Relaxed point defects in ZnMoO4 (C2/m)

Each is one defect in a periodic cell, named by the atoms that it adds and removes. Nearby atoms may have rearranged, and its site needn't be the most stable one. Unless it was free, the lattice is the bulk crystal's, which may come from another functional.

Mo in place of one O atom (Mo17O63Zn16, charge +6), loosely relaxed in r2SCAN:
96
Lattice="-8.2398 0 -6.7086 2.0605 -9.2965 -6.7164 -2.0605 -9.2965 6.7164" pbc="T T T"
Mo -4.161 -9.49 -10.5
Zn -7.152 -7.909 -10.058
Zn -7.213 -11.192 -9.987
O -5.781 -9.591 -9.771
O -3.332 -7.974 -9.661
O -5.789 -12.588 -9.645
O -7.34 -7.9 -8.118
O -7.314 -10.893 -7.906
O -5.285 -5.039 -7.938
O 0.317 -9.007 -7.807
O -4.273 -10.784 -7.553
O -4.494 -14.068 -7.475
Zn -5.892 -9.424 -7.518
O -4.381 -8.064 -7.317
Mo -3.087 -11.794 -6.79
Mo -8.192 -7 -6.757
Mo -8.201 -2.292 -6.725
Mo -3.125 -7.085 -6.646
O -7.296 -13.179 -6.088
O -1.844 -10.823 -6.095
O -1.864 -8.086 -5.965
O -6.915 -3.224 -6.022
O -7.032 -6.002 -5.95
Zn -5.504 -4.678 -5.805
Zn -5.468 -13.562 -5.694
O -6.526 -9.014 -5.68
O -3.877 -3.313 -5.552
O -6.387 -17.98 -5.519
Zn -0.505 -9.568 -5.541
O 1.263 -10.654 -5.426
O 0.92 -7.775 -5.38
O -3.923 -6.09 -5.389
O -3.942 -12.478 -5.276
O -4.446 -15.619 -5.23
Mo -6.013 -16.314 -4.493
Mo -1.251 -14 -4.11
Mo -6.313 -9.236 -3.958
O -7.687 -15.944 -3.898
O -0.319 -12.561 -3.869
O -5.218 -1.578 -3.855
Mo -0.795 -4.398 -3.799
O -5.971 -14.268 -3.736
O -5.708 -10.84 -3.676
O -5.442 -4.684 -3.635
O -2.876 -17.271 -3.451
O -0.268 -9.477 -3.531
Zn -9.172 -7.445 -3.516
Zn -3.976 -3.161 -3.46
O -5.192 -8.037 -3.417
Zn -3.985 -6.419 -3.438
Zn -4.119 -11.997 -3.316
Zn -9.137 -10.743 -3.329
O -2.974 -10.405 -3.26
O -2.792 -13.904 -3.115
O -2.389 -7.584 -3.135
O 0.711 -5.264 -3.109
O -2.454 -4.608 -3.096
O -2.746 -1.523 -3.134
O -7.955 -12.395 -3.04
O -7.949 -9.057 -3.022
O -7.837 -6.093 -2.996
Zn -3.752 -15.599 -2.946
Mo -7.659 -14.067 -2.876
Mo -1.9 -9.185 -2.673
Mo -6.922 -4.699 -2.568
O -4.208 -6.086 -1.487
O -4.416 -12.368 -1.359
O -4.251 -3.323 -1.409
O -4.381 -15.282 -1.156
O -9.514 -10.491 -1.245
O -9.525 -7.548 -1.005
Zn -2.675 -4.662 -0.97
O -1.618 -15.354 -0.93
O -1.778 -9.296 -0.932
Zn -7.955 -9.068 -0.895
Zn -2.982 -13.733 -0.778
O -1.445 -12.491 -0.809
O -6.373 -7.684 -0.824
O -1.153 -5.992 -0.786
O -1.172 -3.287 -0.776
O -6.514 -10.443 -0.615
Mo -0.858 -16.784 -0.378
Mo -5.178 -6.675 -0.117
Mo -0.052 -11.827 0
Mo -5.231 -11.449 -0.009
O -4.069 -7.727 0.672
O -4.008 -10.495 0.795
Zn -2.528 -9.08 0.854
O -3.785 -4.898 0.876
O -2.995 -14.018 1.224
O -0.899 -7.856 1.243
O -0.561 -10.832 1.359
O -2.424 -9.227 2.965
O -2.429 -12.051 3.08
O -2.431 -6.118 3.103
Mo -4.007 -9.336 3.795

Mo in place of one O atom (Mo17O63Zn16, charge -2), loosely relaxed in r2SCAN:
96
Lattice="-8.2398 0 -6.7086 2.0605 -9.2965 -6.7164 -2.0605 -9.2965 6.7164" pbc="T T T"
Mo -4.382 -9.418 -10.921
O -5.844 -12.474 -10.052
O -5.882 -9.346 -9.856
O -5.899 -6.26 -9.932
O -7.421 -10.63 -8.124
O -7.471 -7.854 -8.046
O -4.851 -13.7 -7.728
O 0.216 -9.435 -7.708
Zn -5.875 -9.254 -7.731
O -4.689 -5.11 -7.694
O -4.321 -7.913 -7.632
O -4.393 -10.628 -7.42
Mo -3.168 -6.909 -6.789
Mo -8.211 -2.292 -6.758
Mo -3.175 -11.639 -6.698
Mo -8.237 -6.951 -6.673
Mo -8.124 -16.338 -6.396
O -7.217 -12.45 -6.161
O -6.98 -3.356 -6.131
Zn -5.843 -13.876 -5.994
O -2.065 -7.994 -5.998
O -1.961 -10.663 -5.915
O -6.988 -5.989 -5.941
Zn -5.425 -4.669 -5.855
O -6.682 -0.603 -5.891
Zn -0.454 -9.316 -5.805
O -6.485 -9.17 -5.785
O -4.004 -12.553 -5.399
O 1.112 -10.816 -5.434
O 0.916 -7.967 -5.373
O -3.962 -3.232 -5.432
O -3.703 -15.381 -5.328
O -3.95 -6.118 -5.348
Mo -6.618 -15.814 -4.611
O -5.378 -17.217 -3.97
Mo -1.064 -13.96 -3.96
Mo -6.301 -9.242 -4.033
Mo -1.159 -4.636 -3.981
O -5.451 -10.696 -3.63
O -0.459 -9.371 -3.599
O -5.471 -4.628 -3.633
O -5.447 -7.823 -3.512
O -0.357 -6.083 -3.471
O -5.455 -1.416 -3.508
O -0.212 -12.549 -3.44
Zn -9.191 -11.027 -3.371
Zn 1.028 -10.971 -3.422
Zn 0.903 -7.674 -3.397
Zn -4.166 -2.937 -3.366
Zn -3.938 -15.525 -3.294
O -5.255 -13.932 -3.347
Zn -4.156 -12.28 -3.341
Zn -4.101 -6.317 -3.336
O -2.758 -1.499 -3.267
O -7.837 -12.482 -3.228
O -2.848 -17.185 -3.13
O -2.865 -10.782 -3.129
O -7.883 -9.264 -3.104
Zn -9.258 -7.614 -3.132
O -7.924 -6.064 -3.092
O -2.766 -4.607 -3.085
O -2.615 -13.936 -3.006
O -2.824 -7.879 -2.953
Mo -7.076 -4.585 -2.757
Mo -7.031 -13.947 -2.731
Mo -1.987 -9.37 -2.638
O -9.532 -10.732 -1.447
O -4.089 -15.408 -1.258
O -4.332 -12.481 -1.252
O -4.333 -5.984 -1.316
O -4.317 -3.185 -1.302
O -9.266 -7.868 -1.117
O -1.655 -9.507 -0.898
Zn -7.88 -9.275 -0.946
Zn -2.764 -4.571 -0.941
Zn -2.528 -14.085 -0.817
O -1.448 -12.367 -0.833
O -6.406 -10.642 -0.794
O -1.193 -3.29 -0.8
O -1.26 -5.97 -0.652
O -6.278 -7.998 -0.598
O -0.799 -14.913 -0.306
Mo -0.182 -11.417 -0.122
Mo -5.158 -11.569 0.009
Mo -5.03 -6.962 0.039
O -3.7 -7.879 0.694
O -3.956 -10.549 0.76
O -3.421 -13.966 0.992
Zn -2.346 -9.264 1.049
O -3.328 -4.581 1.009
O -0.871 -10.635 1.379
O -0.79 -7.849 1.367
O -2.317 -12.507 3.131
O -2.404 -9.218 3.16
O -2.327 -6.147 3.194
Mo -4.031 -9.341 3.987

Mo in place of one O atom (Mo17O63Zn16, charge +3, atomic moments summing to 0.9 μB), loosely relaxed in r2SCAN:
96
Lattice="-8.2398 0 -6.7086 2.0605 -9.2965 -6.7164 -2.0605 -9.2965 6.7164" pbc="T T T"
O -6.388 -10.672 -12.026
O -6.505 -7.757 -11.987
Mo -4.473 -9.343 -10.966
O -6.012 -12.691 -10.058
Zn -7.21 -11.048 -10.003
Zn -7.213 -7.524 -10.027
O -6.045 -5.849 -10.003
O -5.848 -9.317 -9.78
O -7.423 -7.867 -8.069
O -7.406 -10.737 -8.047
O -4.743 -13.58 -7.68
Zn -5.881 -9.309 -7.703
O -4.748 -4.982 -7.655
O -4.38 -10.685 -7.602
O -4.399 -7.938 -7.559
O 0.461 -9.454 -7.322
Mo -3.202 -11.699 -6.839
Mo -3.191 -6.932 -6.833
Mo -7.938 -18.353 -6.668
Mo -8.162 -2.541 -6.725
Mo -8.233 -11.549 -6.647
O -6.906 -14.894 -6.267
O -6.889 -3.607 -6.326
O -1.994 -10.695 -6.105
O -1.947 -7.927 -6.141
O -7.025 -6.146 -5.855
O -6.982 -12.362 -5.784
O -6.593 -9.296 -5.815
Zn -5.406 -13.774 -5.71
Zn -0.725 -9.325 -5.67
Zn -5.407 -4.833 -5.719
O -3.911 -12.49 -5.365
O -3.878 -6.125 -5.359
O -3.927 -3.321 -5.353
O -3.926 -15.327 -5.335
Mo -6.301 -9.29 -4.079
O -5.567 -1.461 -4.05
O -5.582 -17.223 -3.992
Mo -1.125 -13.896 -4.02
Mo -1.134 -4.66 -4.009
O -0.382 -12.321 -3.893
O -0.396 -6.232 -3.902
O -0.297 -9.303 -3.749
O -5.511 -13.939 -3.601
O -5.431 -10.702 -3.603
O -5.433 -7.871 -3.62
O -5.501 -4.659 -3.617
Zn -4.216 -15.676 -3.381
Zn -9.241 -11.078 -3.372
Zn -9.241 -7.485 -3.394
Zn -4.181 -2.994 -3.387
Zn -4.098 -12.221 -3.347
Zn -4.077 -6.387 -3.332
O -2.699 -13.88 -3.1
O -2.755 -10.713 -3.139
O -7.901 -9.292 -3.093
O -2.739 -7.882 -3.084
O -2.708 -4.707 -3.075
O -2.848 -1.47 -2.968
O -2.924 -17.263 -2.869
O -7.783 -6.228 -2.851
O -7.784 -12.322 -2.81
Mo -1.863 -9.312 -2.68
Mo -7.073 -4.651 -2.672
Mo -7.077 -13.906 -2.645
O -4.348 -15.343 -1.405
O -4.288 -3.267 -1.381
O -4.282 -12.499 -1.324
O -9.563 -10.669 -1.303
O -9.52 -7.775 -1.313
O -4.337 -6.105 -1.308
Zn -7.425 -9.367 -1.229
Zn -2.82 -13.869 -0.979
Zn -2.809 -4.727 -0.956
O -1.652 -9.359 -0.93
O -1.04 -12.731 -0.662
O -1.141 -5.959 -0.738
O -1.604 -15.373 -0.572
O -6.303 -10.748 -0.603
O -6.34 -7.931 -0.588
O -1.398 -3.31 -0.451
Mo -0.026 -15.852 -0.027
Mo -0.014 -7.036 0.023
Mo -5.046 -11.714 0.125
Mo -5.084 -6.939 0.115
O -3.901 -10.666 0.888
O -3.894 -7.95 0.861
O -3.44 -13.565 1.002
Zn -2.403 -9.306 0.999
O -3.435 -4.967 0.99
O -0.963 -10.727 1.388
O -0.941 -7.872 1.364
O -2.543 -9.281 3.263
O -2.22 -12.696 3.431
O -2.212 -5.871 3.403
Mo -4.045 -9.357 4.221

Mo in place of one O atom (Mo17O63Zn16, charge +1, atomic moments summing to 0.9 μB), loosely relaxed in r2SCAN:
96
Lattice="-8.2398 0 -6.7086 2.0605 -9.2965 -6.7164 -2.0605 -9.2965 6.7164" pbc="T T T"
O -6.511 -10.776 -11.976
O -6.566 -7.826 -11.999
Mo -4.485 -9.301 -10.975
O -6.01 -12.672 -9.946
O -6 -5.946 -9.932
O -5.895 -9.285 -9.79
O -7.444 -10.722 -8.086
O -7.472 -7.877 -8.079
Zn -5.923 -9.296 -7.708
O -4.687 -13.625 -7.635
O -4.666 -4.997 -7.628
O -4.441 -10.685 -7.544
O -4.448 -7.905 -7.533
O 0.39 -9.286 -7.393
Mo -3.23 -11.697 -6.831
Mo -3.235 -6.888 -6.827
Mo -8.224 -11.546 -6.663
Mo -8.219 -7.025 -6.66
O -6.938 -14.968 -6.287
O -6.911 -3.624 -6.326
O -2.022 -10.679 -6.102
O -2.032 -7.906 -6.091
O -6.958 -12.416 -5.872
O -6.943 -6.173 -5.864
O -6.621 -9.301 -5.79
Zn -5.415 -13.848 -5.723
Zn -0.728 -9.287 -5.744
Zn -5.406 -4.743 -5.713
O -3.934 -15.358 -5.362
O -3.907 -12.52 -5.355
O -3.933 -3.234 -5.365
O -3.902 -6.07 -5.342
Mo -1.141 -13.948 -4.067
Mo -1.136 -4.643 -4.065
O -5.601 -17.16 -4.002
Mo -6.339 -9.301 -4.03
O -5.598 -1.442 -3.998
O -0.366 -12.391 -3.919
O -0.359 -6.199 -3.914
O -0.347 -9.306 -3.786
O -5.515 -13.973 -3.62
O -5.475 -10.747 -3.61
O -5.446 -7.872 -3.61
O -5.514 -4.621 -3.618
Zn -4.233 -15.735 -3.41
Zn -4.116 -12.209 -3.367
Zn -4.106 -6.391 -3.36
Zn -4.23 -2.862 -3.408
Zn -9.164 -11.009 -3.311
Zn 1.014 -11.03 -3.34
Zn -9.186 -7.596 -3.319
Zn 1.009 -7.573 -3.337
O -2.679 -13.912 -3.106
O -2.775 -10.707 -3.148
O -7.92 -9.294 -3.123
O -2.746 -7.871 -3.087
O -2.674 -4.673 -3.104
O -2.869 -17.203 -2.975
O -2.84 -1.411 -2.969
O -7.808 -12.415 -2.811
O -7.807 -6.201 -2.84
Mo -1.879 -9.308 -2.687
Mo -7.05 -13.963 -2.628
Mo -7.057 -4.65 -2.638
O -4.331 -15.393 -1.424
O -4.258 -12.524 -1.371
O -9.701 -10.777 -1.362
O -9.681 -7.804 -1.351
O -4.255 -6.058 -1.37
O -4.337 -3.207 -1.424
Zn -2.807 -13.902 -1.008
Zn -2.8 -4.681 -1.008
O -1.672 -9.356 -0.937
O -1.104 -12.657 -0.676
O -6.105 -10.654 -0.655
O -6.105 -7.925 -0.659
O -1.093 -5.906 -0.673
O -1.533 -15.312 -0.528
O -1.537 -3.265 -0.495
Zn -7.438 -9.285 -0.317
Mo -0.018 -15.996 -0.02
Mo -0.003 -2.595 -0.019
Mo -4.959 -11.716 0.105
Mo -9.907 -9.298 0.136
Mo -4.956 -6.867 0.105
O -3.514 -13.601 0.932
O -3.783 -10.705 0.879
O -3.777 -7.887 0.866
O -3.522 -4.994 0.931
Zn -2.339 -9.301 1.025
O -0.897 -10.731 1.4
O -0.903 -7.856 1.379
O -2.505 -9.276 3.215
O -2.212 -12.654 3.289
O -2.22 -5.939 3.286
Mo -4.008 -9.297 4.189

Mo in place of one O atom (Mo17O63Zn16, charge +5, atomic moments summing to 0.9 μB), loosely relaxed in r2SCAN:
96
Lattice="-8.2398 0 -6.7086 2.0605 -9.2965 -6.7164 -2.0605 -9.2965 6.7164" pbc="T T T"
Mo -4.218 -9.549 -10.549
O -5.624 -6.635 -10.488
Zn -7.11 -7.91 -10.054
Zn -7.221 -11.165 -9.975
O -5.847 -9.604 -9.786
O -5.804 -12.58 -9.73
O -3.333 -8.181 -9.589
O -7.368 -7.907 -8.107
O -7.308 -10.901 -7.893
O -5.275 -5.03 -7.868
O 0.302 -8.976 -7.818
O -4.518 -14.031 -7.572
O -4.281 -10.758 -7.563
Zn -5.888 -9.413 -7.538
O -4.403 -8.037 -7.271
Mo -3.096 -11.77 -6.802
Mo -8.205 -7.011 -6.742
Mo -8.213 -2.301 -6.742
Mo -3.113 -7.08 -6.634
O -7.245 -13.19 -6.082
O -1.859 -10.8 -6.088
O -1.849 -8.08 -5.952
O -6.939 -3.242 -6.028
O -7.039 -6.021 -5.934
Zn -5.5 -4.68 -5.805
Zn -5.428 -13.671 -5.727
O -6.544 -9.031 -5.691
O -3.855 -3.32 -5.555
O -6.264 -17.987 -5.524
O 1.247 -10.653 -5.458
Zn -0.501 -9.553 -5.55
O -4.456 -15.508 -5.374
O 0.98 -7.787 -5.392
O -3.88 -6.078 -5.37
O -3.955 -12.481 -5.312
Mo -5.932 -16.33 -4.329
Mo -1.227 -13.975 -4.098
Mo -6.322 -9.238 -3.969
O -5.283 -1.66 -3.876
O -0.307 -12.531 -3.835
Mo -0.787 -4.38 -3.776
O -5.93 -14.276 -3.651
O -5.693 -10.832 -3.677
O -5.431 -4.689 -3.672
O -2.889 -17.189 -3.459
O -0.284 -9.454 -3.54
O -5.208 -8.019 -3.454
Zn -9.187 -7.468 -3.494
Zn -3.979 -3.142 -3.458
Zn -3.995 -6.4 -3.413
Zn -4.125 -12.02 -3.336
Zn -9.125 -10.763 -3.321
O -2.968 -10.431 -3.247
O -2.793 -1.457 -3.165
O -2.782 -13.853 -3.118
O -2.426 -7.6 -3.113
O 0.694 -5.237 -3.06
O -2.455 -4.601 -3.086
Zn -3.807 -15.498 -2.989
O -7.947 -12.423 -3.038
O -7.953 -9.078 -3.031
O -7.846 -6.1 -3.047
Mo -7.63 -14.097 -2.823
Mo -1.907 -9.193 -2.666
Mo -6.94 -4.69 -2.64
O -4.233 -6.055 -1.465
O -4.404 -12.391 -1.365
O -4.249 -3.294 -1.411
O -9.507 -10.496 -1.245
O -4.36 -15.291 -1.147
O -9.513 -7.576 -1.055
Zn -2.697 -4.675 -0.968
O -1.578 -15.33 -0.908
O -1.781 -9.306 -0.924
Zn -7.954 -9.077 -0.853
O -6.369 -7.743 -0.91
Zn -2.96 -13.743 -0.761
O -1.419 -12.511 -0.78
O -1.166 -5.998 -0.764
O -1.18 -3.29 -0.81
O -6.517 -10.483 -0.647
Mo -0.829 -16.778 -0.386
Mo -5.248 -6.71 -0.132
Mo -0.018 -11.849 0.021
Mo -5.225 -11.465 -0.024
O -4.114 -7.734 0.675
O -4.006 -10.494 0.768
Zn -2.567 -9.049 0.846
O -3.714 -4.845 0.891
O -2.972 -14.023 1.247
O -0.919 -7.869 1.254
O -0.522 -10.859 1.38
O -2.456 -9.205 2.963
O -2.444 -12.021 3.083
O -2.419 -6.1 3.121
Mo -4.046 -9.275 3.781

Mo in place of one O atom (Mo17O63Zn16, charge +7, atomic moments summing to 0.9 μB), loosely relaxed in r2SCAN:
96
Lattice="-8.2398 0 -6.7086 2.0605 -9.2965 -6.7164 -2.0605 -9.2965 6.7164" pbc="T T T"
Mo -4.125 -9.531 -10.391
O -5.507 -6.68 -10.345
Zn -7.126 -7.888 -10.052
Zn -7.215 -11.191 -10.015
O -5.833 -12.62 -9.686
O -5.767 -9.609 -9.737
O -3.207 -8.107 -9.612
O -7.368 -7.913 -8.116
O -7.338 -10.901 -7.932
O -5.288 -4.947 -7.893
O -4.237 -10.737 -7.673
O 0.371 -9.075 -7.741
O -4.515 -14.029 -7.509
Zn -5.908 -9.42 -7.511
O -4.375 -8.047 -7.298
Mo -3.107 -11.791 -6.86
Mo -8.21 -6.991 -6.773
Mo -8.204 -2.268 -6.74
Mo -3.104 -7.086 -6.632
O -7.392 -13.182 -6.132
O -1.857 -10.847 -6.149
O -1.806 -8.086 -6.005
O -6.956 -3.25 -6.046
O -7.034 -6.036 -5.938
Zn -5.551 -13.443 -5.827
Zn -5.537 -4.685 -5.78
O -6.524 -9.057 -5.689
Zn -0.518 -9.624 -5.556
O -3.909 -3.302 -5.546
O -4.004 -12.434 -5.352
O 1.306 -10.601 -5.427
O -3.891 -6.102 -5.368
O 1.022 -7.637 -5.348
O -6.263 -17.859 -5.209
O -4.401 -15.577 -5.212
Mo -5.796 -16.077 -4.202
Mo -1.255 -13.955 -4.178
O -0.315 -12.518 -3.978
Mo -6.316 -9.26 -3.967
O -5.997 -14.157 -3.776
Mo -0.798 -4.414 -3.792
O -5.434 -1.746 -3.84
O -5.731 -10.865 -3.66
O -5.477 -4.732 -3.658
O -0.243 -9.455 -3.568
Zn -4 -3.227 -3.483
O -2.79 -17.324 -3.38
Zn -4.134 -12.021 -3.352
Zn -9.142 -10.741 -3.357
O -5.196 -8.067 -3.411
Zn -3.989 -6.475 -3.436
O -2.941 -10.456 -3.338
O -2.779 -13.853 -3.167
O -2.831 -1.533 -3.163
O -8.001 -12.383 -3.052
O -7.964 -9.051 -3.066
O -2.398 -7.632 -3.125
O 0.703 -5.273 -3.065
O -2.456 -4.632 -3.114
O -7.882 -6.126 -2.981
Mo -7.713 -14.05 -2.826
Mo -1.89 -9.234 -2.704
Mo -6.962 -4.722 -2.596
Zn -3.18 -15.662 -2.55
O -4.195 -6.092 -1.507
O -4.259 -3.335 -1.458
O -4.489 -12.34 -1.373
O -9.49 -10.482 -1.253
O -1.668 -15.47 -1.056
O -4.414 -15.239 -1.148
O -1.791 -9.397 -0.964
Zn -7.926 -9.003 -0.977
Zn -2.669 -4.631 -0.985
O -1.501 -12.494 -0.881
O -9.479 -7.603 -0.945
O -6.378 -7.641 -0.787
O -1.149 -5.95 -0.794
O -1.211 -3.217 -0.8
Zn -3.078 -13.617 -0.699
O -6.582 -10.4 -0.582
Mo -0.821 -16.818 -0.355
Mo -0.121 -11.816 -0.051
Mo -5.143 -6.649 -0.116
Mo -5.294 -11.424 -0.013
O -4.051 -7.723 0.67
O -4.049 -10.499 0.777
Zn -2.544 -9.114 0.817
O -3.829 -4.867 0.816
O -2.966 -14.053 1.228
O -0.935 -7.876 1.197
O -0.632 -10.837 1.318
O -2.428 -9.287 2.956
O -2.452 -6.086 3.04
O -2.465 -12.059 3.085
Zn -0.955 -7.438 3.117
Mo -3.97 -9.428 3.846

Mo in place of one O atom (Mo17O63Zn16, charge -1, atomic moments summing to 0.8 μB), loosely relaxed in r2SCAN:
96
Lattice="-8.2398 0 -6.7086 2.0605 -9.2965 -6.7164 -2.0605 -9.2965 6.7164" pbc="T T T"
Mo -4.385 -9.258 -10.901
O -5.823 -12.465 -10.03
O -6.072 -6.069 -10.038
O -5.886 -9.314 -9.853
O -7.364 -10.683 -8.069
O -7.466 -7.837 -8.084
O -4.791 -13.729 -7.751
O 0.251 -9.577 -7.695
Zn -5.882 -9.245 -7.717
O -4.343 -7.894 -7.622
O -4.766 -5.087 -7.644
O -4.387 -10.625 -7.402
Mo -3.141 -6.958 -6.765
Mo -8.22 -2.282 -6.75
Mo -3.189 -11.672 -6.71
Mo -8.241 -6.958 -6.693
Mo -8.174 -16.353 -6.417
O -7.205 -12.577 -6.106
O -6.992 -3.33 -6.1
Zn -5.687 -13.894 -6.003
O -2.043 -8.074 -6.028
O -1.984 -10.728 -5.888
O -7 -5.996 -5.94
O -6.677 -0.463 -5.85
Zn -0.453 -9.413 -5.799
O -6.502 -9.117 -5.783
Zn -5.45 -4.671 -5.794
O -4.059 -12.604 -5.42
O 1.126 -10.835 -5.401
O 0.92 -8.028 -5.423
O -4.025 -3.196 -5.438
O -3.588 -15.372 -5.304
O -3.883 -6.127 -5.335
Mo -6.653 -15.732 -4.537
Mo -1.102 -13.939 -3.98
Mo -6.293 -9.226 -4.034
Mo -1.164 -4.623 -4.011
O -5.348 -17.042 -3.876
O -5.465 -10.705 -3.677
O -0.488 -6.177 -3.651
O -5.462 -4.621 -3.651
O -0.441 -9.422 -3.599
O -5.375 -14.042 -3.466
O -5.404 -7.83 -3.506
O -5.376 -1.189 -3.484
O -0.222 -12.565 -3.411
Zn -4.197 -12.322 -3.38
Zn 1.037 -10.99 -3.389
Zn 0.845 -7.671 -3.428
Zn -4.209 -2.865 -3.396
Zn -3.892 -15.6 -3.268
Zn -9.197 -11.005 -3.342
Zn -4.044 -6.336 -3.32
O -2.7 -1.55 -3.315
Zn -9.268 -7.596 -3.196
O -2.795 -17.245 -3.068
O -7.746 -12.37 -3.062
O -2.886 -10.818 -3.114
O -7.868 -9.217 -3.091
O -7.936 -6.061 -3.114
O -2.75 -4.574 -3.091
O -2.666 -13.926 -3.015
O -2.798 -7.918 -2.945
Mo -7.066 -4.596 -2.777
Mo -7.074 -13.914 -2.639
Mo -1.98 -9.42 -2.634
O -9.478 -10.696 -1.402
O -4.335 -3.155 -1.351
O -4.467 -12.53 -1.341
O -4.285 -5.997 -1.312
O -4.113 -15.4 -1.237
O -9.324 -7.806 -1.145
Zn -7.897 -9.245 -0.959
Zn -2.757 -4.554 -0.964
O -1.625 -9.541 -0.903
Zn -2.6 -14.021 -0.835
O -1.41 -12.396 -0.824
O -1.18 -3.279 -0.812
O -6.335 -10.537 -0.732
O -1.241 -5.958 -0.681
O -6.376 -7.89 -0.598
O -0.895 -14.955 -0.243
Mo -0.127 -11.493 -0.084
Mo -5.154 -11.589 0.002
Mo -5.028 -6.977 0.025
O -3.762 -8.003 0.638
O -3.862 -10.676 0.729
O -3.465 -13.776 0.967
Zn -2.325 -9.312 1.019
O -3.319 -4.492 0.989
O -0.829 -7.854 1.334
O -0.813 -10.678 1.392
O -2.369 -6.137 3.143
O -2.192 -12.615 3.202
O -2.366 -9.271 3.154
Mo -3.985 -9.413 4

Mo in place of one Zn atom (Mo17O64Zn15, charge +4), loosely relaxed in r2SCAN:
96
Lattice="-8.2398 0 -6.7086 2.0605 -9.2965 -6.7164 -2.0605 -9.2965 6.7164" pbc="T T T"
Mo -4.233 -9.221 -10.788
Zn -7.207 -11.152 -10.059
O -5.918 -6.292 -9.965
O -5.896 -12.581 -9.86
O -5.862 -9.091 -9.812
O -7.458 -7.788 -8.266
O -7.4 -10.699 -8.084
O -4.925 -4.763 -7.718
O -4.715 -13.892 -7.646
Zn -5.762 -9.482 -7.563
O 0.443 -9.219 -7.582
O -4.324 -10.797 -7.453
O -4.317 -8.061 -7.45
Mo -8.19 -16.384 -6.739
Mo -3.097 -11.776 -6.703
Mo -8.228 -11.664 -6.738
Mo -3.09 -7.074 -6.694
Mo -8.233 -2.359 -6.672
O -7.025 -15.329 -6.038
O -6.979 -12.632 -6.025
O -7.066 -6.126 -5.976
O -7.026 -3.385 -5.967
O -1.908 -10.764 -5.942
O -6.751 -8.986 -5.897
O -1.851 -8.034 -5.923
Zn -5.438 -13.976 -5.767
Zn -0.421 -9.49 -5.823
Zn -5.451 -4.667 -5.728
O -3.974 -15.399 -5.364
O -3.933 -6.12 -5.41
O -3.899 -3.246 -5.4
O -3.918 -12.603 -5.31
O 1.258 -10.705 -5.318
O 1.249 -7.863 -5.195
Mo -6.372 -9.246 -4.139
Mo -1.195 -13.907 -3.988
Mo -1.127 -4.678 -3.99
O -5.472 -10.707 -3.893
O -5.549 -1.441 -3.735
O -5.552 -13.988 -3.562
O -0.457 -12.384 -3.594
O -0.336 -9.105 -3.599
O -5.464 -7.884 -3.607
O -5.451 -4.642 -3.631
O -5.36 -17.183 -3.524
O -0.266 -6.285 -3.539
Mo 1.023 -7.624 -3.357
Zn -4.196 -6.338 -3.352
Zn -4.152 -2.91 -3.366
Zn -4.03 -15.647 -3.334
Zn -4.122 -12.16 -3.345
Zn -9.262 -10.947 -3.338
O -2.689 -17.12 -3.093
O -2.786 -13.967 -3.053
O -7.951 -12.569 -3.148
O -7.875 -9.331 -3.106
O -2.8 -7.784 -3.077
O -7.835 -6.15 -3.066
O -2.68 -4.659 -3.126
O -2.869 -1.393 -3.032
O -2.831 -10.627 -2.912
Mo -7.117 -14.001 -2.723
Mo -7.032 -4.673 -2.672
Mo -1.943 -9.187 -2.586
O -4.39 -12.552 -1.356
O -9.432 -7.883 -1.389
O -4.313 -15.422 -1.262
O -9.428 -10.762 -1.263
O -4.281 -6.082 -1.324
O -4.27 -3.277 -1.348
Zn -2.796 -13.963 -0.977
Zn -7.853 -9.31 -0.989
O -1.597 -9.038 -0.858
Zn -2.772 -4.685 -0.908
O -6.393 -7.906 -0.771
O -1.225 -15.421 -0.654
O -1.224 -12.665 -0.729
O -6.347 -10.599 -0.699
O -1.197 -6.072 -0.66
O -1.239 -3.32 -0.698
Mo -5.13 -11.618 0.005
Mo -5.165 -6.964 0.004
Mo -0.062 -7.127 0.1
O -3.831 -10.716 0.727
O -3.983 -7.996 0.743
O -8.635 -9.025 0.917
O -3.365 -13.955 1.007
Zn -2.449 -9.31 1.026
O -3.463 -4.688 0.981
O -0.784 -10.764 1.309
O -0.978 -7.831 1.461
O -2.414 -9.388 3.134
O -2.308 -12.58 3.184
O -2.299 -5.955 3.245
Zn -1.043 -7.516 3.395
Mo -3.976 -9.296 4.09
